Relaxed structures: Fm-3m Pt(100) on Pm-3m RuAl(100)

9 cells of Pt(100) on 8 of RuAl(100), with [01-1] along [011]; the film is strained by +0.9% and +0.9% in the plane and −1.5% along its normal. The learned potential PET-MAD placed the film on the substrate, for up to three pairs of terminations. DFT then relaxed up to 6 Å on each side of the interface, with the rest of the substrate held and the rest of the film rigid, and the same atoms of each slab alone.

The interface (Al32Pt54Ru32), relaxed in r2SCAN+rVV10:
118
Lattice="5.9573 5.9573 0 -5.9573 5.9573 0 0 0 35.84" pbc="T T F"
Al -1.488 1.49 6.947
Al 1.49 1.49 6.947
Al -4.467 4.469 6.947
Al -1.488 4.469 6.947
Al 1.49 4.469 6.947
Al 4.469 4.469 6.947
Al -1.488 7.448 6.947
Al 1.49 7.448 6.947
Ru -2.978 2.977 8.213
Ru 0.001 2.977 8.213
Ru -5.957 5.956 8.213
Ru -2.978 5.956 8.213
Ru 0.001 5.956 8.213
Ru 2.979 5.956 8.213
Ru -2.978 8.934 8.213
Ru 0.001 8.934 8.213
Al -1.488 1.489 9.771
Al -4.467 4.468 9.771
Al -1.488 4.468 9.771
Al 1.49 4.468 9.771
Al -4.467 7.446 9.771
Al -1.488 7.446 9.771
Al 1.49 7.446 9.771
Al -1.488 10.425 9.771
Ru 0 0 11.22
Ru -2.978 2.978 11.22
Ru 0 2.978 11.22
Ru 2.979 2.978 11.22
Ru -2.978 5.957 11.22
Ru 0 5.957 11.22
Ru 2.979 5.957 11.22
Ru 0 8.936 11.22
Al -1.48 1.496 12.688
Al -4.462 4.477 12.688
Al -1.498 4.458 12.675
Al 1.512 4.466 12.694
Al 1.482 7.438 12.684
Al -4.46 7.453 12.702
Al -1.491 7.469 12.695
Al -1.5 10.413 12.693
Ru -0.001 0 14.187
Ru 0.036 3.011 14.211
Ru -0.038 5.919 14.176
Ru 3.012 5.938 14.204
Ru -2.945 5.989 14.211
Ru 2.976 8.935 14.152
Ru -0.018 8.968 14.204
Ru 2.969 2.972 14.275
Al 1.447 7.4 15.427
Al -1.437 1.55 15.547
Al -4.41 4.522 15.547
Al -1.527 4.423 15.657
Al 4.433 4.432 15.737
Al 1.519 4.49 15.731
Al -4.479 7.431 15.733
Al -1.474 7.479 15.725
Ru 5.909 5.912 17.07
Ru 0.046 6.016 17.07
Ru 3.024 6.271 17.138
Ru 2.781 8.747 17.073
Ru 0.312 8.973 17.136
Ru -0.1 3.021 17.201
Ru -2.925 5.848 17.2
Ru 2.935 2.937 17.297
Pt 1.231 7.183 19.047
Pt -0.945 1.196 19.105
Pt -4.758 5.008 19.099
Pt -0.905 5.046 19.174
Pt 3.111 4.989 19.263
Pt -0.97 9.068 19.261
Pt 1.19 3.116 19.361
Pt -2.84 7.144 19.358
Pt -2.762 3.19 19.457
Pt -0.791 3.118 21.249
Pt -2.836 5.163 21.246
Pt 1.125 5.162 21.181
Pt -4.87 7.041 21.188
Pt -0.792 7.08 21.178
Pt 3.124 7.069 21.189
Pt 1.114 9.078 21.186
Pt -0.829 11.081 21.152
Pt -2.828 9.082 21.304
Pt -0.846 1.13 23.141
Pt -2.828 3.127 23.121
Pt -4.824 5.108 23.14
Pt -0.833 5.122 23.144
Pt 3.132 5.127 23.139
Pt 1.15 7.104 23.142
Pt -0.826 9.086 23.139
Pt 1.142 3.125 23.155
Pt -2.829 7.095 23.154
Pt -0.841 3.127 25.046
Pt -2.827 5.113 25.046
Pt 1.145 5.113 25.046
Pt -4.813 7.098 25.046
Pt -0.841 7.098 25.046
Pt 3.13 7.098 25.046
Pt -2.827 9.084 25.046
Pt 1.145 9.084 25.046
Pt -0.841 11.07 25.046
Pt -0.84 1.14 26.977
Pt -2.826 3.126 26.977
Pt 1.146 3.126 26.977
Pt -4.812 5.112 26.977
Pt -0.84 5.112 26.977
Pt 3.131 5.112 26.977
Pt -2.826 7.098 26.977
Pt 1.146 7.098 26.977
Pt -0.84 9.083 26.977
Pt -0.84 3.127 28.86
Pt -2.826 5.113 28.86
Pt 1.146 5.113 28.86
Pt -4.812 7.098 28.86
Pt -0.84 7.098 28.86
Pt 3.131 7.098 28.86
Pt -2.826 9.084 28.86
Pt 1.146 9.084 28.86
Pt -0.84 11.07 28.86

The strained slab of Fm-3m Pt(100) alone (Pt54), relaxed in r2SCAN+rVV10:
54
Lattice="5.9573 5.9573 0 -5.9573 5.9573 0 0 0 23.04" pbc="T T F"
Pt -0.818 1.162 6.756
Pt -2.804 3.148 6.757
Pt 1.168 3.148 6.756
Pt -4.789 5.133 6.757
Pt -0.818 5.134 6.757
Pt 3.154 5.134 6.757
Pt -2.803 7.119 6.757
Pt 1.168 7.12 6.757
Pt -0.817 9.105 6.757
Pt -0.818 3.148 8.653
Pt -2.803 5.134 8.653
Pt 1.168 5.134 8.653
Pt -4.789 7.12 8.653
Pt -0.818 7.12 8.654
Pt 3.154 7.12 8.653
Pt -2.803 9.105 8.653
Pt 1.168 9.105 8.654
Pt -0.818 11.091 8.653
Pt -0.818 1.162 10.573
Pt -2.804 3.148 10.573
Pt 1.168 3.148 10.572
Pt -4.79 5.134 10.573
Pt -0.818 5.134 10.573
Pt 3.153 5.133 10.573
Pt -2.804 7.119 10.573
Pt 1.168 7.119 10.573
Pt -0.818 9.105 10.573
Pt -0.818 3.148 12.484
Pt -2.804 5.134 12.484
Pt 1.168 5.134 12.484
Pt -4.79 7.119 12.484
Pt -0.818 7.119 12.484
Pt 3.153 7.119 12.484
Pt -2.804 9.105 12.484
Pt 1.168 9.105 12.484
Pt -0.818 11.091 12.484
Pt -0.817 1.161 14.416
Pt -2.803 3.147 14.416
Pt 1.169 3.147 14.416
Pt -4.789 5.133 14.416
Pt -0.817 5.133 14.416
Pt 3.154 5.133 14.416
Pt -2.803 7.119 14.416
Pt 1.169 7.119 14.416
Pt -0.817 9.105 14.416
Pt -0.817 3.148 16.299
Pt -2.803 5.134 16.299
Pt 1.168 5.134 16.299
Pt -4.789 7.119 16.299
Pt -0.817 7.12 16.299
Pt 3.154 7.12 16.299
Pt -2.803 9.105 16.299
Pt 1.168 9.105 16.299
Pt -0.817 11.091 16.299

The interface (Al32Pt54Ru32), relaxed in r2SCAN+rVV10:
118
Lattice="5.9573 5.9573 0 -5.9573 5.9573 0 0 0 35.84" pbc="T T F"
Ru 0.003 0.002 7.011
Ru -2.976 2.981 7.011
Ru 0.003 2.981 7.011
Ru 2.981 2.981 7.011
Ru -2.976 5.959 7.011
Ru 0.003 5.959 7.011
Ru 2.981 5.959 7.011
Ru 0.003 8.938 7.011
Al -1.487 1.491 8.404
Al 1.492 1.491 8.404
Al -4.466 4.469 8.404
Al -1.487 4.469 8.404
Al 1.492 4.469 8.404
Al 4.47 4.469 8.404
Al -1.487 7.448 8.404
Al 1.492 7.448 8.404
Ru 0.002 0.001 9.875
Ru -2.977 2.98 9.875
Ru 0.002 2.98 9.875
Ru 2.981 2.98 9.875
Ru -2.977 5.958 9.875
Ru 0.002 5.958 9.875
Ru 2.981 5.958 9.875
Ru 0.002 8.937 9.875
Al -1.489 1.49 11.369
Al 1.49 1.49 11.369
Al -4.468 4.468 11.369
Al -1.489 4.468 11.369
Al 1.49 4.468 11.369
Al 4.468 4.468 11.369
Al -1.489 7.447 11.369
Al 1.49 7.447 11.369
Ru -2.978 2.978 12.833
Ru 0.002 2.979 12.832
Ru 2.979 2.979 12.829
Ru -5.954 5.954 12.83
Ru -2.979 5.956 12.831
Ru 0.002 5.957 12.833
Ru 2.978 5.955 12.831
Ru 0.002 8.936 12.83
Al -1.489 1.488 14.305
Al 1.481 1.493 14.323
Al -4.457 4.457 14.324
Al -1.492 4.457 14.325
Al 1.489 4.463 14.323
Al 4.466 4.476 14.322
Al -1.486 7.442 14.31
Al 1.501 7.451 14.325
Ru -0.024 0.028 15.827
Ru -0.051 2.947 15.849
Ru -2.981 5.948 15.816
Ru 0.009 5.947 15.816
Ru 3.006 5.999 15.841
Ru -2.978 8.935 15.806
Ru 0.006 8.936 15.812
Ru -2.926 2.933 15.861
Al 1.509 4.45 17.083
Al -1.498 7.464 17.141
Al 1.479 10.425 17.087
Al -1.483 4.6 17.221
Al -4.366 7.444 17.181
Al 1.369 7.438 17.204
Al -1.488 10.327 17.177
Al 4.506 7.378 17.448
Pt 2.64 3.277 18.895
Pt 0.447 9.238 18.926
Pt -3.326 5.457 18.951
Pt 0.454 5.459 18.973
Pt -1.422 3.321 19.208
Pt 2.587 7.325 19.224
Pt 0.515 1.368 19.275
Pt 4.533 5.391 19.3
Pt -1.431 7.336 19.499
Pt 0.592 3.41 21.095
Pt 2.491 5.311 21.107
Pt 2.507 9.358 21.079
Pt 0.607 11.259 21.123
Pt -1.437 5.291 21.194
Pt -3.467 7.35 21.194
Pt 0.613 7.35 21.192
Pt 4.516 7.358 21.25
Pt -1.438 9.369 21.195
Pt 0.558 1.381 23.096
Pt -1.431 3.372 23.103
Pt 2.53 3.376 23.094
Pt -3.422 5.345 23.088
Pt 0.559 5.348 23.085
Pt 4.526 5.35 23.094
Pt -1.431 7.338 23.089
Pt 2.536 7.339 23.1
Pt 0.564 9.33 23.091
Pt 0.554 3.368 24.992
Pt -1.431 5.353 24.992
Pt 2.54 5.353 24.992
Pt -3.417 7.339 24.992
Pt 0.554 7.339 24.992
Pt 4.526 7.339 24.992
Pt -1.431 9.325 24.992
Pt 2.54 9.325 24.992
Pt 0.554 11.31 24.992
Pt 0.555 1.381 26.924
Pt -1.43 3.367 26.924
Pt 2.541 3.367 26.924
Pt -3.416 5.353 26.924
Pt 0.555 5.353 26.924
Pt 4.527 5.353 26.924
Pt -1.43 7.338 26.924
Pt 2.541 7.338 26.924
Pt 0.555 9.324 26.924
Pt 0.555 3.367 28.807
Pt -1.431 5.353 28.807
Pt 2.541 5.353 28.807
Pt -3.416 7.339 28.807
Pt 0.555 7.339 28.807
Pt 4.527 7.339 28.807
Pt -1.431 9.325 28.807
Pt 2.541 9.325 28.807
Pt 0.555 11.311 28.807
